Relaxed structures: Ta4SiSe8

Films of Ta4SiSe8 with (001) faces were cut to different thicknesses. Each has the bulk's composition, and bare surfaces. Indices refer to the conventional cell of the ordered crystal (F-43m). The in-plane lattice was held at the bulk's, and all atoms relaxed.

Ta4SiSe8 (F-43m), relaxed in PBEsol:
{"group": "F-43m", "cell": {"a": 10.3}, "sites": [["Se", "16e", 0.1347, 0.1347, 0.1347], ["Se", "16e", 0.1374, 0.1374, 0.6374], ["Si", "4a", 0, 0, 0], ["Ta", "16e", 0.1021, 0.1021, 0.3979]]}

Ta4SiSe8 (F-43m), relaxed in r2SCAN+SOC:
{"group": "F-43m", "cell": {"a": 10.401}, "sites": [["Se", "16e", 0.1326, 0.1326, 0.1326], ["Se", "16e", 0.1362, 0.1362, 0.6362], ["Si", "4a", 0, 0, 0], ["Ta", "16e", 0.1009, 0.1009, 0.3991]]}

The (001) surface of Ta4SiSe8 (F-43m), 5.2 Å film, relaxed in r2SCAN:
13
Lattice="7.3541 0 0 0 7.3541 0 0 0 15.8309" pbc="T T F"
Se 0 1.724 6.142
Se 0 5.63 6.142
Se 3.677 1.737 6.612
Se 3.677 5.617 6.612
Ta 1.628 0 7.112
Ta 5.726 0 7.112
Si 3.677 3.677 7.915
Ta 0 1.628 8.719
Ta 0 5.726 8.719
Se 1.737 3.677 9.219
Se 5.617 3.677 9.219
Se 1.724 0 9.689
Se 5.63 0 9.689

The (001) surface of Ta4SiSe8 (F-43m), 5.2 Å film, relaxed in PBEsol:
13
Lattice="7.2828 0 0 0 7.2828 0 0 0 15.8309" pbc="T T F"
Se 0 1.732 6.166
Se 0 5.551 6.166
Se 3.641 1.704 6.577
Se 3.641 5.578 6.577
Ta 1.628 0 7.105
Ta 5.655 0 7.105
Si 3.641 3.641 7.915
Ta 0 1.628 8.726
Ta 0 5.655 8.726
Se 1.704 3.641 9.254
Se 5.578 3.641 9.254
Se 1.732 0 9.665
Se 5.551 0 9.665

The (001) surface of Ta4SiSe8 (F-43m), 5.2 Å film, relaxed in r2SCAN+SOC:
13
Lattice="7.3548 0 0 0 7.3548 0 0 0 15.8309" pbc="T T F"
Se 0 1.735 6.152
Se 0 5.619 6.152
Se 3.677 1.735 6.611
Se 3.677 5.62 6.611
Ta 1.625 0 7.107
Ta 5.729 0 7.107
Si 3.677 3.677 7.915
Ta 0 1.625 8.724
Ta 0 5.729 8.724
Se 1.735 3.677 9.22
Se 5.62 3.677 9.22
Se 1.735 0 9.679
Se 5.619 0 9.679

The (001) surface of Ta4SiSe8 (F-43m), 10.3 Å film, relaxed in r2SCAN:
26
Lattice="7.3541 0 0 0 7.3541 0 0 0 20.981" pbc="T T F"
Se 0 1.795 6.316
Se 0 5.559 6.316
Se 3.677 1.806 6.508
Se 3.677 5.548 6.508
Ta 1.673 0 7.005
Ta 5.682 0 7.005
Si 3.677 3.677 7.945
Ta 0 1.387 8.882
Ta 0 5.967 8.882
Se 1.72 3.677 9.242
Se 5.634 3.677 9.242
Se 2.054 0 9.409
Se 5.3 0 9.409
Se 3.677 1.623 11.572
Se 3.677 5.731 11.572
Se 0 1.957 11.739
Se 0 5.398 11.739
Ta 2.29 3.677 12.099
Ta 5.064 3.677 12.099
Si 0 0 13.036
Ta 3.677 2.005 13.976
Ta 3.677 5.35 13.976
Se 1.871 0 14.473
Se 5.483 0 14.473
Se 1.882 3.677 14.665
Se 5.472 3.677 14.665

The (001) surface of Ta4SiSe8 (F-43m), 10.3 Å film, relaxed in PBEsol:
26
Lattice="7.2828 0 0 0 7.2828 0 0 0 20.981" pbc="T T F"
Se 0 1.814 6.389
Se 0 5.468 6.389
Se 3.641 1.761 6.528
Se 3.641 5.522 6.528
Ta 1.659 0 7.045
Ta 5.624 0 7.045
Si 3.641 3.641 7.964
Ta 0 1.4 8.938
Ta 0 5.883 8.938
Se 1.67 3.641 9.285
Se 5.613 3.641 9.285
Se 2.048 0 9.447
Se 5.234 0 9.447
Se 3.641 1.593 11.534
Se 3.641 5.69 11.534
Se 0 1.972 11.696
Se 0 5.311 11.696
Ta 2.241 3.641 12.043
Ta 5.041 3.641 12.043
Si 0 0 13.016
Ta 3.641 1.983 13.936
Ta 3.641 5.3 13.936
Se 1.88 0 14.453
Se 5.403 0 14.453
Se 1.827 3.641 14.592
Se 5.456 3.641 14.592

The (001) surface of Ta4SiSe8 (F-43m), 10.3 Å film, relaxed in r2SCAN+SOC:
26
Lattice="7.3548 0 0 0 7.3548 0 0 0 20.981" pbc="T T F"
Se 0 1.8 6.319
Se 0 5.555 6.319
Se 3.677 1.801 6.509
Se 3.677 5.554 6.509
Ta 1.668 0 7.005
Ta 5.686 0 7.005
Si 3.677 3.677 7.942
Ta 0 1.392 8.885
Ta 0 5.963 8.885
Se 1.719 3.677 9.242
Se 5.636 3.677 9.242
Se 2.051 0 9.411
Se 5.304 0 9.411
Se 3.677 1.627 11.57
Se 3.677 5.728 11.57
Se 0 1.958 11.739
Se 0 5.396 11.739
Ta 2.286 3.677 12.096
Ta 5.069 3.677 12.096
Si 0 0 13.039
Ta 3.677 2.009 13.976
Ta 3.677 5.346 13.976
Se 1.876 0 14.472
Se 5.478 0 14.472
Se 1.877 3.677 14.662
Se 5.478 3.677 14.662

The (001) surface of Ta4SiSe8 (F-43m), 15.5 Å film, relaxed in r2SCAN:
39
Lattice="7.3541 0 0 0 7.3541 0 0 0 26.131" pbc="T T F"
Se 0 1.793 6.303
Se 0 5.562 6.303
Se 3.677 1.787 6.465
Se 3.677 5.567 6.465
Ta 1.679 0 6.991
Ta 5.675 0 6.991
Si 3.677 3.677 7.884
Ta 0 1.376 8.872
Ta 0 5.978 8.872
Se 1.712 3.677 9.199
Se 5.642 3.677 9.199
Se 2.068 0 9.403
Se 5.287 0 9.403
Se 3.677 1.65 11.709
Se 0 1.929 11.678
Se 0 5.425 11.678
Se 3.677 5.704 11.709
Ta 2.236 3.677 11.944
Ta 5.118 3.677 11.944
Si 0 0 13.065
Ta 3.677 2.236 14.187
Ta 3.677 5.118 14.187
Se 1.65 3.677 14.422
Se 5.704 3.677 14.422
Se 1.929 0 14.453
Se 5.425 0 14.453
Se 0 2.068 16.728
Se 0 5.287 16.728
Se 3.677 1.712 16.932
Se 3.677 5.642 16.932
Ta 1.376 0 17.259
Ta 5.978 0 17.259
Si 3.677 3.677 18.247
Ta 0 1.679 19.14
Ta 0 5.675 19.14
Se 1.787 3.677 19.666
Se 5.567 3.677 19.666
Se 1.793 0 19.828
Se 5.562 0 19.828

The (001) surface of Ta4SiSe8 (F-43m), 15.5 Å film, relaxed in PBEsol:
39
Lattice="7.2828 0 0 0 7.2828 0 0 0 26.131" pbc="T T F"
Se 0 1.811 6.397
Se 0 5.472 6.397
Se 3.641 1.742 6.502
Se 3.641 5.541 6.502
Ta 1.663 0 7.057
Ta 5.62 0 7.057
Si 3.641 3.641 7.927
Ta 0 1.394 8.946
Ta 0 5.888 8.946
Se 1.664 3.641 9.269
Se 5.619 3.641 9.269
Se 2.058 0 9.465
Se 5.225 0 9.465
Se 3.641 1.636 11.68
Se 0 1.956 11.666
Se 0 5.327 11.666
Se 3.641 5.647 11.68
Ta 2.163 3.641 11.987
Ta 5.12 3.641 11.987
Si 0 0 13.065
Ta 3.641 2.163 14.144
Ta 3.641 5.12 14.144
Se 1.956 0 14.465
Se 5.327 0 14.465
Se 1.636 3.641 14.451
Se 5.647 3.641 14.451
Se 0 2.058 16.666
Se 0 5.225 16.666
Se 3.641 1.664 16.862
Se 3.641 5.619 16.862
Ta 1.394 0 17.185
Ta 5.888 0 17.185
Si 3.641 3.641 18.204
Ta 0 1.663 19.074
Ta 0 5.62 19.074
Se 1.742 3.641 19.629
Se 5.541 3.641 19.629
Se 1.811 0 19.734
Se 5.472 0 19.734

The (001) surface of Ta4SiSe8 (F-43m), 15.5 Å film, relaxed in r2SCAN+SOC:
39
Lattice="7.3548 0 0 0 7.3548 0 0 0 26.131" pbc="T T F"
Se 0 1.798 6.305
Se 0 5.556 6.305
Se 3.677 1.788 6.473
Se 3.677 5.567 6.473
Ta 1.673 0 6.992
Ta 5.682 0 6.992
Si 3.677 3.677 7.89
Ta 0 1.383 8.872
Ta 0 5.972 8.872
Se 1.712 3.677 9.204
Se 5.643 3.677 9.204
Se 2.063 0 9.403
Se 5.292 0 9.403
Se 3.677 1.661 11.693
Se 0 1.932 11.679
Se 0 5.423 11.679
Se 3.677 5.694 11.693
Ta 2.215 3.677 11.97
Ta 5.14 3.677 11.97
Si 0 0 13.065
Ta 3.677 2.215 14.161
Ta 3.677 5.14 14.161
Se 1.661 3.677 14.438
Se 5.694 3.677 14.438
Se 1.932 0 14.452
Se 5.423 0 14.452
Se 0 2.063 16.728
Se 0 5.292 16.728
Se 3.677 1.712 16.927
Se 3.677 5.643 16.927
Ta 1.383 0 17.259
Ta 5.972 0 17.259
Si 3.677 3.677 18.241
Ta 0 1.673 19.139
Ta 0 5.682 19.139
Se 1.788 3.677 19.658
Se 5.567 3.677 19.658
Se 1.798 0 19.826
Se 5.556 0 19.826
